Relaxed structures from a DFT study of the etch step (*N)2Si(OH)2 + H2O(g) → (*N)Si(OH)3 + *NH (H2O breaking the Si-N back bond; once the site has reacted with 1 H2O; the site also has a dative bond to *NH2) on β-Si3N4(0001) with 6.0 NH2 and 6.0 NH per nm²

They can include metastable forms and reference structures, such as a clean host or a free molecule. Learned potentials proposed many of the starting structures, and made any amorphous part.

A slab (H44N68OSi45), relaxed in r2SCAN+rVV10 with the first 60 atoms held:
158
Lattice="13.1581 0 0 -6.5791 11.3953 0 0 0 22.5" pbc="T T F"
H 10.907 0.976 6
H 6.859 1.361 6
H 1.971 1.461 6
H 4.328 4.775 6
H 0.28 5.159 6
H 8.55 5.26 6
H -2.251 8.573 6
H 6.859 8.958 6
H 1.971 9.058 6
H 4.546 1.866 6.36
H -0.657 2.727 6.36
H 9.269 3.005 6.359
H -2.033 5.664 6.36
H 5.922 6.525 6.36
H 2.689 6.803 6.359
H 4.546 9.463 6.36
H -0.657 10.323 6.36
H -3.89 10.602 6.359
N 8.772 0 7.197
Si 10.487 0.212 7.197
Si 7.731 1.379 7.197
Si 1.52 2.207 7.197
N -0.203 2.392 7.197
N 4.609 2.426 7.197
N 8.752 2.779 7.197
N 2.193 3.798 7.197
Si 3.908 4.011 7.197
Si 1.152 5.177 7.197
Si 8.099 6.006 7.197
N -1.97 6.225 7.197
N 6.376 6.191 7.197
N 2.173 6.577 7.197
N -4.386 7.597 7.197
Si -2.672 7.809 7.197
Si 7.731 8.975 7.197
Si 1.52 9.804 7.197
N -0.203 9.989 7.197
N 4.609 10.023 7.197
N -4.406 10.375 7.197
N 4.386 0 8.649
N 10.985 1.02 8.649
N 1.97 1.372 8.649
N 6.783 1.406 8.649
Si 5.059 1.591 8.649
Si -1.152 2.42 8.649
Si 9.251 3.586 8.649
N -2.193 3.799 8.649
N 4.406 4.818 8.649
N 0.203 5.205 8.649
N 8.549 5.171 8.649
Si -1.52 5.389 8.649
Si 5.427 6.218 8.649
Si 2.672 7.384 8.649
N 4.386 7.597 8.649
N -2.173 8.617 8.649
N 1.97 8.969 8.649
N 6.782 9.003 8.649
Si 5.059 9.188 8.649
Si -1.152 10.017 8.649
Si -3.908 11.183 8.649
N 8.773 0 10.132
Si 10.494 0.2 10.102
Si 7.74 1.39 10.101
Si 1.508 2.213 10.096
N -0.218 2.391 10.096
N 4.618 2.415 10.094
N 8.762 2.792 10.095
N 2.193 3.803 10.13
Si 3.914 4.001 10.101
Si 1.158 5.192 10.102
Si 8.085 6.005 10.102
N -1.961 6.212 10.094
N 6.36 6.186 10.095
N 2.179 6.592 10.095
N -4.385 7.595 10.128
Si -2.665 7.798 10.103
Si 7.737 8.983 10.101
Si 1.504 9.805 10.102
N -0.22 9.99 10.096
N 4.617 10.01 10.094
N -4.401 10.388 10.095
N 1.969 1.388 11.547
N 6.792 8.996 11.55
N 10.991 1.002 11.557
N 6.796 1.42 11.556
Si 5.076 1.585 11.551
Si -1.161 2.406 11.559
Si 9.249 3.602 11.557
N 4.41 4.801 11.558
N 0.215 5.218 11.557
N 8.532 5.174 11.556
Si -1.507 5.389 11.558
Si 5.417 6.207 11.557
Si 2.666 7.403 11.556
N 4.384 7.595 11.648
N -2.173 8.603 11.556
N 1.952 8.975 11.556
Si 5.077 9.181 11.554
Si -1.168 10.006 11.558
Si -3.915 11.197 11.556
N 4.384 0.003 11.65
N -2.189 3.798 11.654
N -0.15 2.412 12.944
N 4.564 2.457 12.934
N 8.756 2.724 12.938
N 6.42 6.215 12.941
N -2.023 6.259 12.933
N 2.173 6.526 12.939
N -0.158 10.015 12.937
N 4.564 10.048 12.934
N -4.449 10.339 12.92
Si 10.478 0.223 13.02
Si 7.726 1.362 13.018
Si 1.54 2.215 12.994
Si 3.897 4.03 13.02
Si 1.141 5.168 13.02
Si 8.118 6.011 13.018
Si -2.688 7.838 13.026
Si 7.716 8.965 13.02
Si 1.536 9.806 13.02
N 8.772 -0.001 13.185
N 2.192 3.802 13.188
N 8.766 7.601 13.181
H 4.233 1.812 13.644
H 9.513 2.678 13.619
H -0.488 3.093 13.624
H -2.441 5.628 13.617
H 2.928 6.488 13.622
H 6.087 6.903 13.616
H 4.169 9.414 13.627
H -0.516 10.662 13.636
H -3.891 10.532 13.743
O 2.047 1.357 14.327
N 10.921 1.123 14.428
N 6.728 1.308 14.433
N 4.34 4.923 14.429
N 0.137 5.096 14.425
N 8.681 5.177 14.425
N -2.232 8.71 14.442
N 6.719 8.885 14.431
N 2.093 8.974 14.43
H -0.544 5.835 14.54
H 11.906 1.299 14.568
H 6.116 2.097 14.587
H 8.373 4.225 14.556
H 5.315 5.15 14.56
H 1.773 8.026 14.568
H -1.249 8.876 14.597
H 6.093 9.665 14.581
H 2.19 1.948 15.07
H 10.483 0.799 15.28
H 7.235 1.075 15.275
H 3.896 4.64 15.29
H 0.629 4.909 15.287
H 8.618 5.71 15.281
H -2.697 8.413 15.288
H 7.237 8.676 15.274
H 2.037 9.513 15.283

A slab (H44N68OSi45), relaxed in r2SCAN+rVV10 with the first 60 atoms held:
158
Lattice="13.1581 0 0 -6.5791 11.3953 0 0 0 22.5" pbc="T T F"
H 10.907 0.976 6
H 6.859 1.361 6
H 1.971 1.461 6
H 4.328 4.775 6
H 0.28 5.159 6
H 8.55 5.26 6
H -2.251 8.573 6
H 6.859 8.958 6
H 1.971 9.058 6
H 4.546 1.866 6.36
H -0.657 2.727 6.36
H 9.269 3.005 6.359
H -2.033 5.664 6.36
H 5.922 6.525 6.36
H 2.689 6.803 6.359
H 4.546 9.463 6.36
H -0.657 10.323 6.36
H -3.89 10.602 6.359
N 8.772 0 7.197
Si 10.487 0.212 7.197
Si 7.731 1.379 7.197
Si 1.52 2.207 7.197
N -0.203 2.392 7.197
N 4.609 2.426 7.197
N 8.752 2.779 7.197
N 2.193 3.798 7.197
Si 3.908 4.011 7.197
Si 1.152 5.177 7.197
Si 8.099 6.006 7.197
N -1.97 6.225 7.197
N 6.376 6.191 7.197
N 2.173 6.577 7.197
N -4.386 7.597 7.197
Si -2.672 7.809 7.197
Si 7.731 8.975 7.197
Si 1.52 9.804 7.197
N -0.203 9.989 7.197
N 4.609 10.023 7.197
N -4.406 10.375 7.197
N 4.386 0 8.649
N 10.985 1.02 8.649
N 1.97 1.372 8.649
N 6.783 1.406 8.649
Si 5.059 1.591 8.649
Si -1.152 2.42 8.649
Si 9.251 3.586 8.649
N -2.193 3.799 8.649
N 4.406 4.818 8.649
N 0.203 5.205 8.649
N 8.549 5.171 8.649
Si -1.52 5.389 8.649
Si 5.427 6.218 8.649
Si 2.672 7.384 8.649
N 4.386 7.597 8.649
N -2.173 8.617 8.649
N 1.97 8.969 8.649
N 6.782 9.003 8.649
Si 5.059 9.188 8.649
Si -1.152 10.017 8.649
Si -3.908 11.183 8.649
N 8.772 0.001 10.131
Si 10.493 0.201 10.103
Si 7.738 1.391 10.102
Si 1.504 2.21 10.096
N -0.22 2.393 10.094
N 4.618 2.413 10.096
N 8.759 2.794 10.096
N 2.193 3.799 10.128
Si 3.914 3.999 10.103
Si 1.159 5.189 10.102
Si 8.084 6.006 10.102
N -1.961 6.212 10.095
N 6.359 6.19 10.096
N 2.181 6.591 10.095
N -4.387 7.597 10.13
Si -2.666 7.797 10.101
Si 7.738 8.987 10.102
Si 1.508 9.805 10.102
N -0.218 9.988 10.094
N 4.618 10.01 10.095
N -4.394 10.386 10.096
N 1.95 1.375 11.542
N 10.99 1.003 11.556
N 6.795 1.42 11.557
Si 5.076 1.586 11.557
Si -1.162 2.408 11.558
Si 9.247 3.604 11.558
N 4.412 4.797 11.56
N 0.217 5.217 11.555
N 8.533 5.178 11.557
Si -1.501 5.385 11.557
Si 5.415 6.205 11.559
Si 2.667 7.399 11.558
N 4.387 7.597 11.649
N -2.171 8.602 11.555
N 1.954 8.973 11.556
N 6.798 9.028 11.56
Si 5.074 9.185 11.557
Si -1.16 10.004 11.555
Si -3.909 11.202 11.552
N -2.191 11.394 11.65
N -2.192 3.799 11.65
N -0.156 2.415 12.939
N 4.556 2.448 12.94
N 8.753 2.728 12.94
N 6.423 6.223 12.939
N -2.011 6.252 12.939
N 2.172 6.52 12.938
N -0.155 10.017 12.937
N 4.561 10.05 12.938
Si 10.478 0.229 13.022
Si 7.725 1.364 13.02
Si 1.536 2.213 13.006
Si 3.894 4.023 13.024
Si 1.143 5.157 13.022
Si 8.118 6.015 13.019
Si -2.677 7.821 13.017
Si 7.722 8.967 13.025
Si 1.54 9.806 13.02
N -4.395 10.342 12.965
N 8.772 0.001 13.183
N 2.191 3.793 13.176
N -4.383 7.607 13.178
H 4.187 1.818 13.646
H 9.51 2.682 13.621
H -0.495 3.09 13.624
H -2.419 5.62 13.627
H 2.924 6.48 13.626
H 6.081 6.895 13.624
H 4.148 9.418 13.623
H -3.589 10.2 13.582
H -0.495 10.695 13.617
H 1.906 0.402 14.141
O 2.024 1.357 14.318
N 10.916 1.129 14.429
N 6.724 1.294 14.429
N 4.331 4.92 14.432
N 0.148 5.078 14.428
N 8.683 5.186 14.426
N -2.245 8.738 14.417
N 6.72 8.896 14.429
N 2.1 8.974 14.426
H 11.896 1.325 14.578
H 6.079 2.055 14.583
H 8.375 4.233 14.556
H 5.309 5.129 14.57
H -0.506 5.826 14.602
H 1.788 8.024 14.566
H -1.267 8.945 14.559
H 6.057 9.648 14.557
H 10.469 0.819 15.28
H 7.218 1.056 15.278
H 3.897 4.59 15.283
H 0.619 4.779 15.27
H 8.612 5.718 15.283
H -2.69 8.437 15.273
H 7.226 8.71 15.284
H 2.052 9.51 15.281

A slab (H46N68O2Si45), relaxed in r2SCAN+rVV10 with the first 60 atoms held:
161
Lattice="13.1581 0 0 -6.5791 11.3953 0 0 0 22.5" pbc="T T F"
H 10.907 0.976 6
H 6.859 1.361 6
H 1.971 1.461 6
H 4.328 4.775 6
H 0.28 5.159 6
H 8.55 5.26 6
H -2.251 8.573 6
H 6.859 8.958 6
H 1.971 9.058 6
H 4.546 1.866 6.36
H -0.657 2.727 6.36
H 9.269 3.005 6.359
H -2.033 5.664 6.36
H 5.922 6.525 6.36
H 2.689 6.803 6.359
H 4.546 9.463 6.36
H -0.657 10.323 6.36
H -3.89 10.602 6.359
N 8.772 0 7.197
Si 10.487 0.212 7.197
Si 7.731 1.379 7.197
Si 1.52 2.207 7.197
N -0.203 2.392 7.197
N 4.609 2.426 7.197
N 8.752 2.779 7.197
N 2.193 3.798 7.197
Si 3.908 4.011 7.197
Si 1.152 5.177 7.197
Si 8.099 6.006 7.197
N -1.97 6.225 7.197
N 6.376 6.191 7.197
N 2.173 6.577 7.197
N -4.386 7.597 7.197
Si -2.672 7.809 7.197
Si 7.731 8.975 7.197
Si 1.52 9.804 7.197
N -0.203 9.989 7.197
N 4.609 10.023 7.197
N -4.406 10.375 7.197
N 4.386 0 8.649
N 10.985 1.02 8.649
N 1.97 1.372 8.649
N 6.783 1.406 8.649
Si 5.059 1.591 8.649
Si -1.152 2.42 8.649
Si 9.251 3.586 8.649
N -2.193 3.799 8.649
N 4.406 4.818 8.649
N 0.203 5.205 8.649
N 8.549 5.171 8.649
Si -1.52 5.389 8.649
Si 5.427 6.218 8.649
Si 2.672 7.384 8.649
N 4.386 7.597 8.649
N -2.173 8.617 8.649
N 1.97 8.969 8.649
N 6.782 9.003 8.649
Si 5.059 9.188 8.649
Si -1.152 10.017 8.649
Si -3.908 11.183 8.649
Si 10.506 0.197 10.11
Si 7.741 1.378 10.097
Si 1.517 2.189 10.148
N -0.219 2.404 10.106
N 4.619 2.413 10.089
N 8.755 2.784 10.087
N 2.19 3.785 10.12
Si 3.907 3.996 10.099
Si 1.161 5.176 10.096
Si 8.074 6.008 10.1
N -1.967 6.222 10.082
N 6.352 6.182 10.099
N 2.176 6.585 10.089
N 8.768 7.596 10.131
Si -2.671 7.804 10.098
Si 7.74 8.99 10.099
Si 1.509 9.8 10.104
N -0.215 9.989 10.093
N 4.629 10.01 10.099
N -4.39 10.384 10.093
N 2.207 11.391 10.135
N 6.804 1.403 11.548
Si -1.215 2.449 11.509
Si 9.216 3.608 11.539
N 0.204 5.204 11.544
Si -1.509 5.402 11.533
Si 2.671 7.389 11.549
N 4.39 0.003 11.642
N 11.017 1 11.584
N 1.905 1.347 11.62
Si 5.083 1.594 11.55
N 10.927 3.826 11.596
N 4.369 4.801 11.554
N 8.505 5.172 11.554
Si 5.398 6.182 11.561
N 4.388 7.588 11.64
N -2.164 8.593 11.556
N 1.95 8.962 11.555
N 6.803 9.011 11.558
Si 5.082 9.168 11.555
Si -1.164 10.006 11.553
Si -3.909 11.198 11.559
N 4.622 2.479 12.918
N 8.754 2.716 12.923
N -2.017 6.238 12.929
N 6.403 6.195 12.947
N 2.189 6.5 12.923
N -0.159 10.012 12.938
N 4.551 10.019 12.933
N -4.34 10.251 12.931
Si 10.477 0.19 13.036
Si 7.721 1.353 13.014
N -0.297 2.649 13.024
Si 3.818 3.982 13.001
Si 1.171 5.135 12.993
Si 8.095 5.982 13.026
Si -2.679 7.806 13.013
Si 7.737 8.913 13.01
Si 1.535 9.795 13.018
N 2.11 3.713 13.124
Si 1.47 2.003 13.244
N 8.778 7.558 13.186
N 2.191 11.389 13.177
H -0.428 3.604 13.385
H 4.215 1.862 13.622
H 9.458 2.787 13.65
H -2.421 5.601 13.613
H 2.943 6.44 13.609
H 6.052 6.851 13.643
H 4.124 9.383 13.606
H -3.567 10.174 13.592
H -0.495 10.695 13.616
H -0.87 2.113 13.692
H -5.503 11.261 13.778
O 0.539 0.669 13.9
N 6.735 1.291 14.427
N 4.233 4.895 14.42
N 0.146 5.122 14.393
N 8.653 5.143 14.435
N -2.234 8.701 14.426
N 6.733 8.88 14.412
N 2.099 8.959 14.418
N 10.99 1.006 14.477
O 2.623 1.709 14.495
H -1.254 8.916 14.545
H 6.066 9.632 14.518
H 6.052 2.02 14.575
H 8.249 4.234 14.612
H 5.219 5.066 14.565
H -0.468 5.906 14.551
H 1.81 8.001 14.551
H 11.909 0.721 14.808
H 2.356 0.931 14.99
H 10.316 1.047 15.226
H 0.595 4.805 15.241
H 7.194 1.014 15.281
H 3.813 4.503 15.254
H 8.623 5.712 15.271
H -2.648 8.367 15.285
H 7.227 8.706 15.276
H 2.074 9.485 15.28

A slab (H46N68O2Si45), relaxed in r2SCAN+rVV10 with the first 60 atoms held:
161
Lattice="13.1581 0 0 -6.5791 11.3953 0 0 0 22.5" pbc="T T F"
H 10.907 0.976 6
H 6.859 1.361 6
H 1.971 1.461 6
H 4.328 4.775 6
H 0.28 5.159 6
H 8.55 5.26 6
H -2.251 8.573 6
H 6.859 8.958 6
H 1.971 9.058 6
H 4.546 1.866 6.36
H -0.657 2.727 6.36
H 9.269 3.005 6.359
H -2.033 5.664 6.36
H 5.922 6.525 6.36
H 2.689 6.803 6.359
H 4.546 9.463 6.36
H -0.657 10.323 6.36
H -3.89 10.602 6.359
N 8.772 0 7.197
Si 10.487 0.212 7.197
Si 7.731 1.379 7.197
Si 1.52 2.207 7.197
N -0.203 2.392 7.197
N 4.609 2.426 7.197
N 8.752 2.779 7.197
N 2.193 3.798 7.197
Si 3.908 4.011 7.197
Si 1.152 5.177 7.197
Si 8.099 6.006 7.197
N -1.97 6.225 7.197
N 6.376 6.191 7.197
N 2.173 6.577 7.197
N -4.386 7.597 7.197
Si -2.672 7.809 7.197
Si 7.731 8.975 7.197
Si 1.52 9.804 7.197
N -0.203 9.989 7.197
N 4.609 10.023 7.197
N -4.406 10.375 7.197
N 4.386 0 8.649
N 10.985 1.02 8.649
N 1.97 1.372 8.649
N 6.783 1.406 8.649
Si 5.059 1.591 8.649
Si -1.152 2.42 8.649
Si 9.251 3.586 8.649
N -2.193 3.799 8.649
N 4.406 4.818 8.649
N 0.203 5.205 8.649
N 8.549 5.171 8.649
Si -1.52 5.389 8.649
Si 5.427 6.218 8.649
Si 2.672 7.384 8.649
N 4.386 7.597 8.649
N -2.173 8.617 8.649
N 1.97 8.969 8.649
N 6.782 9.003 8.649
Si 5.059 9.188 8.649
Si -1.152 10.017 8.649
Si -3.908 11.183 8.649
Si 10.5 0.19 10.1
Si 7.747 1.374 10.091
N -0.221 2.402 10.083
N 4.625 2.421 10.088
N 8.758 2.785 10.088
N 2.191 3.776 10.141
Si 3.907 4 10.101
Si 1.163 5.168 10.1
Si 8.079 6.015 10.097
N -1.95 6.223 10.093
N 6.357 6.194 10.094
N 2.172 6.583 10.092
N -4.384 7.601 10.13
Si -2.664 7.805 10.101
Si 7.744 8.998 10.103
Si 1.505 9.796 10.104
N -0.218 9.99 10.094
N 4.626 10.008 10.096
N -4.391 10.397 10.104
N 2.205 11.384 10.125
Si 1.507 2.178 10.162
N 6.819 1.387 11.539
Si 5.106 1.613 11.547
Si -1.221 2.436 11.471
Si 9.218 3.613 11.54
N 4.367 4.832 11.542
Si -1.494 5.394 11.546
N 4.39 0.026 11.649
N 11.003 0.995 11.568
N 10.933 3.821 11.606
N 0.222 5.168 11.562
N 8.513 5.181 11.552
Si 5.402 6.205 11.552
Si 2.663 7.384 11.556
N 4.38 7.599 11.646
N -2.166 8.605 11.557
N 1.945 8.96 11.558
N 6.8 9.017 11.559
Si 5.081 9.175 11.553
Si -1.167 10.023 11.555
Si -3.915 11.216 11.58
N 1.866 1.346 11.656
N -0.238 2.521 12.91
N 4.746 2.551 12.91
N 8.749 2.723 12.922
N -2.014 6.243 12.933
N 6.408 6.214 12.934
N 2.177 6.49 12.935
N -0.161 10.019 12.939
N 4.578 10.04 12.935
Si 10.47 0.196 13.03
Si 7.724 1.356 13.012
Si 3.908 4.022 13.015
Si 1.184 5.106 13.021
Si 8.098 6.004 13.017
Si -2.681 7.812 13.01
Si 7.724 8.948 13.024
Si 1.533 9.796 13.018
N -4.361 10.283 12.959
N 2.201 3.72 13.231
N 8.773 7.583 13.183
N 2.192 11.389 13.17
Si 1.596 2.072 13.33
H -0.394 3.428 13.383
H -3.544 10.084 13.543
H -0.753 1.937 13.572
H 4.32 1.9 13.586
H 9.452 2.801 13.649
H -2.434 5.607 13.609
H 2.934 6.455 13.619
H 6.056 6.872 13.629
H 4.177 9.406 13.625
H -0.492 10.707 13.615
O 2.925 1.282 14.128
H 2.708 0.343 14.186
N 6.76 1.278 14.439
N 0.131 5.016 14.383
N 4.302 4.951 14.425
N 8.651 5.162 14.428
N -2.242 8.721 14.415
N 6.72 8.872 14.43
N 2.103 8.965 14.417
N 10.975 0.999 14.471
H -1.264 8.942 14.537
H 6.09 2.007 14.63
H 8.246 4.251 14.596
H 5.28 5.128 14.603
H -0.533 5.752 14.563
H 1.8 8.014 14.569
H 6.078 9.639 14.573
O 0.718 1.677 14.808
H 11.891 0.883 14.892
H 10.278 1.191 15.172
H 0.491 4.579 15.218
H 7.222 0.945 15.272
H 3.832 4.622 15.258
H 8.612 5.726 15.266
H -2.665 8.403 15.276
H 7.235 8.677 15.277
H 2.109 9.501 15.273
H 1.365 1.388 15.455

A slab (H46N68O2Si45), relaxed in r2SCAN+rVV10 with the first 60 atoms held:
161
Lattice="13.1581 0 0 -6.5791 11.3953 0 0 0 22.5" pbc="T T F"
H 10.907 0.976 6
H 6.859 1.361 6
H 1.971 1.461 6
H 4.328 4.775 6
H 0.28 5.159 6
H 8.55 5.26 6
H -2.251 8.573 6
H 6.859 8.958 6
H 1.971 9.058 6
H 4.546 1.866 6.36
H -0.657 2.727 6.36
H 9.269 3.005 6.359
H -2.033 5.664 6.36
H 5.922 6.525 6.36
H 2.689 6.803 6.359
H 4.546 9.463 6.36
H -0.657 10.323 6.36
H -3.89 10.602 6.359
N 8.772 0 7.197
Si 10.487 0.212 7.197
Si 7.731 1.379 7.197
Si 1.52 2.207 7.197
N -0.203 2.392 7.197
N 4.609 2.426 7.197
N 8.752 2.779 7.197
N 2.193 3.798 7.197
Si 3.908 4.011 7.197
Si 1.152 5.177 7.197
Si 8.099 6.006 7.197
N -1.97 6.225 7.197
N 6.376 6.191 7.197
N 2.173 6.577 7.197
N -4.386 7.597 7.197
Si -2.672 7.809 7.197
Si 7.731 8.975 7.197
Si 1.52 9.804 7.197
N -0.203 9.989 7.197
N 4.609 10.023 7.197
N -4.406 10.375 7.197
N 4.386 0 8.649
N 10.985 1.02 8.649
N 1.97 1.372 8.649
N 6.783 1.406 8.649
Si 5.059 1.591 8.649
Si -1.152 2.42 8.649
Si 9.251 3.586 8.649
N -2.193 3.799 8.649
N 4.406 4.818 8.649
N 0.203 5.205 8.649
N 8.549 5.171 8.649
Si -1.52 5.389 8.649
Si 5.427 6.218 8.649
Si 2.672 7.384 8.649
N 4.386 7.597 8.649
N -2.173 8.617 8.649
N 1.97 8.969 8.649
N 6.782 9.003 8.649
Si 5.059 9.188 8.649
Si -1.152 10.017 8.649
Si -3.908 11.183 8.649
Si 10.493 0.189 10.093
Si 7.742 1.373 10.093
N -0.214 2.396 10.085
N 4.626 2.421 10.089
N 8.764 2.779 10.091
N 2.194 3.786 10.127
Si 3.909 4 10.097
Si 1.164 5.171 10.096
Si 8.084 6.015 10.097
N -1.954 6.218 10.093
N 6.361 6.193 10.091
N 2.169 6.588 10.093
N -4.383 7.601 10.127
Si -2.664 7.805 10.104
Si 7.743 8.997 10.102
Si 1.497 9.797 10.102
N -0.224 9.989 10.099
N 4.623 10.008 10.097
N -4.405 10.405 10.107
N 2.2 11.383 10.122
Si 1.521 2.185 10.162
N 6.811 1.384 11.54
Si 5.093 1.602 11.548
Si -1.204 2.419 11.477
Si 9.234 3.605 11.538
N 4.381 4.833 11.533
N 8.528 5.174 11.548
Si -1.497 5.395 11.547
Si 5.409 6.21 11.546
N 6.788 8.976 11.548
N 4.378 0.022 11.648
N 10.992 0.995 11.56
N 10.953 3.81 11.625
N 0.219 5.17 11.558
Si 2.66 7.392 11.555
N 4.377 7.598 11.649
N -2.17 8.6 11.56
N 1.943 8.966 11.557
Si 5.079 9.172 11.551
Si -1.183 10.022 11.559
Si -3.937 11.226 11.593
N 1.908 1.39 11.657
N -0.219 2.44 12.937
N 4.726 2.541 12.917
N 8.75 2.714 12.914
N -2.014 6.25 12.932
N 6.409 6.194 12.932
N 2.169 6.516 12.942
N -0.174 10.008 12.943
N 4.575 10.038 12.942
N -4.44 10.269 12.912
Si 10.452 0.191 13.008
Si 7.715 1.356 13.012
Si 3.92 4.035 13.001
Si 1.185 5.125 13.005
Si 8.1 5.989 13.012
Si -2.688 7.829 13.024
Si 7.714 8.919 13.014
Si 1.517 9.794 13.017
N 2.218 3.765 13.182
N 8.772 7.561 13.187
N 2.18 11.386 13.159
Si 1.628 2.128 13.347
H -0.408 3.336 13.416
H -0.743 1.8 13.569
H 4.303 1.899 13.597
H -2.411 5.611 13.617
H 2.936 6.462 13.613
H 6.07 6.859 13.626
H 4.138 9.399 13.608
H -0.529 10.66 13.64
H 9.265 3 13.735
H -3.852 10.45 13.715
O 2.855 1.164 14.052
N 11.078 0.965 14.438
N 0.134 5.021 14.388
N 4.302 4.955 14.423
N 8.618 5.133 14.442
N -2.237 8.686 14.45
N 6.714 8.821 14.425
N 2.103 8.98 14.422
N 6.774 1.307 14.452
H -0.518 5.786 14.506
H 6.095 2.028 14.635
H 5.275 5.143 14.613
H 1.808 8.027 14.578
H -1.257 8.871 14.604
H 6.048 9.565 14.566
H 8.065 4.322 14.688
H 11.715 0.428 15.011
H 2.621 1.084 14.982
H 10.463 1.51 15.023
O 0.986 2.055 15.005
H 0.221 2.602 15.193
H 3.824 4.618 15.248
H 0.636 4.826 15.245
H 8.674 5.751 15.242
H 7.226 0.962 15.284
H -2.701 8.389 15.296
H 7.226 8.627 15.274
H 2.086 9.524 15.273

A slab (H46N68O2Si45), relaxed in r2SCAN+rVV10 with the first 60 atoms held:
161
Lattice="13.1581 0 0 -6.5791 11.3953 0 0 0 25" pbc="T T F"
H 10.907 0.976 6
H 6.859 1.361 6
H 1.971 1.461 6
H 4.328 4.775 6
H 0.28 5.159 6
H 8.55 5.26 6
H -2.251 8.573 6
H 6.859 8.958 6
H 1.971 9.058 6
H 4.546 1.866 6.36
H -0.657 2.727 6.36
H 9.269 3.005 6.359
H -2.033 5.664 6.36
H 5.922 6.525 6.36
H 2.689 6.803 6.359
H 4.546 9.463 6.36
H -0.657 10.323 6.36
H -3.89 10.602 6.359
N 8.772 0 7.197
Si 10.487 0.212 7.197
Si 7.731 1.379 7.197
Si 1.52 2.207 7.197
N -0.203 2.392 7.197
N 4.609 2.426 7.197
N 8.752 2.779 7.197
N 2.193 3.798 7.197
Si 3.908 4.011 7.197
Si 1.152 5.177 7.197
Si 8.099 6.006 7.197
N -1.97 6.225 7.197
N 6.376 6.191 7.197
N 2.173 6.577 7.197
N -4.386 7.597 7.197
Si -2.672 7.809 7.197
Si 7.731 8.975 7.197
Si 1.52 9.804 7.197
N -0.203 9.989 7.197
N 4.609 10.023 7.197
N -4.406 10.375 7.197
N 4.386 0 8.649
N 10.985 1.02 8.649
N 1.97 1.372 8.649
N 6.783 1.406 8.649
Si 5.059 1.591 8.649
Si -1.152 2.42 8.649
Si 9.251 3.586 8.649
N -2.193 3.799 8.649
N 4.406 4.818 8.649
N 0.203 5.205 8.649
N 8.549 5.171 8.649
Si -1.52 5.389 8.649
Si 5.427 6.218 8.649
Si 2.672 7.384 8.649
N 4.386 7.597 8.649
N -2.173 8.617 8.649
N 1.97 8.969 8.649
N 6.782 9.003 8.649
Si 5.059 9.188 8.649
Si -1.152 10.017 8.649
Si -3.908 11.183 8.649
Si 10.506 0.197 10.11
Si 7.741 1.378 10.097
Si 1.517 2.189 10.148
N -0.219 2.404 10.106
N 4.619 2.413 10.089
N 8.755 2.785 10.087
N 2.19 3.785 10.119
Si 3.907 3.996 10.099
Si 1.161 5.176 10.096
Si 8.074 6.008 10.1
N -1.967 6.222 10.082
N 6.352 6.182 10.099
N 2.175 6.585 10.089
N 8.768 7.596 10.131
Si -2.671 7.804 10.098
Si 7.74 8.99 10.099
Si 1.509 9.8 10.104
N -0.215 9.989 10.093
N 4.629 10.01 10.099
N -4.39 10.384 10.093
N 2.207 11.391 10.136
N 6.805 1.403 11.548
Si -1.215 2.449 11.509
Si 9.216 3.608 11.539
N 0.204 5.204 11.543
Si -1.509 5.402 11.533
Si 2.671 7.389 11.549
N 4.39 0.003 11.642
N 11.016 1 11.584
N 1.905 1.347 11.62
Si 5.084 1.594 11.55
N 10.927 3.826 11.596
N 4.369 4.801 11.554
N 8.505 5.172 11.554
Si 5.398 6.182 11.561
N 4.388 7.588 11.64
N -2.163 8.592 11.556
N 1.95 8.963 11.555
N 6.803 9.011 11.558
Si 5.082 9.168 11.555
Si -1.163 10.006 11.553
Si -3.909 11.198 11.559
N 4.621 2.479 12.918
N 8.754 2.716 12.922
N -2.017 6.238 12.929
N 6.403 6.196 12.947
N 2.188 6.501 12.923
N -0.159 10.012 12.938
N 4.552 10.019 12.934
N -4.339 10.251 12.931
Si 10.477 0.19 13.036
Si 7.722 1.353 13.014
N -0.297 2.648 13.024
Si 3.818 3.981 13.002
Si 1.171 5.135 12.993
Si 8.095 5.982 13.025
Si -2.679 7.806 13.014
Si 7.738 8.913 13.01
Si 1.535 9.795 13.018
N 2.11 3.713 13.123
Si 1.469 2.002 13.244
N 8.778 7.558 13.186
N 2.191 11.389 13.177
H -0.429 3.603 13.385
H 4.215 1.862 13.622
H -2.42 5.601 13.613
H 2.942 6.441 13.609
H 6.052 6.852 13.643
H 4.125 9.383 13.607
H -3.566 10.174 13.592
H -0.496 10.694 13.616
H -0.872 2.112 13.691
H 9.456 2.79 13.651
H -5.503 11.26 13.777
O 0.538 0.668 13.899
N 6.736 1.292 14.427
N 4.232 4.895 14.42
N 0.146 5.121 14.393
N 8.653 5.142 14.435
N -2.233 8.7 14.426
N 6.733 8.88 14.412
N 2.099 8.96 14.418
N 10.991 1.007 14.476
O 2.622 1.71 14.496
H -1.253 8.914 14.546
H 6.067 9.633 14.517
H 6.052 2.019 14.577
H 8.246 4.233 14.609
H 5.218 5.066 14.564
H -0.468 5.906 14.552
H 1.811 8.002 14.553
H 11.906 0.719 14.814
H 2.356 0.931 14.99
H 10.315 1.065 15.222
H 0.595 4.804 15.241
H 7.192 1.008 15.281
H 3.813 4.504 15.254
H 8.618 5.71 15.271
H -2.649 8.366 15.285
H 7.228 8.708 15.276
H 2.077 9.486 15.28
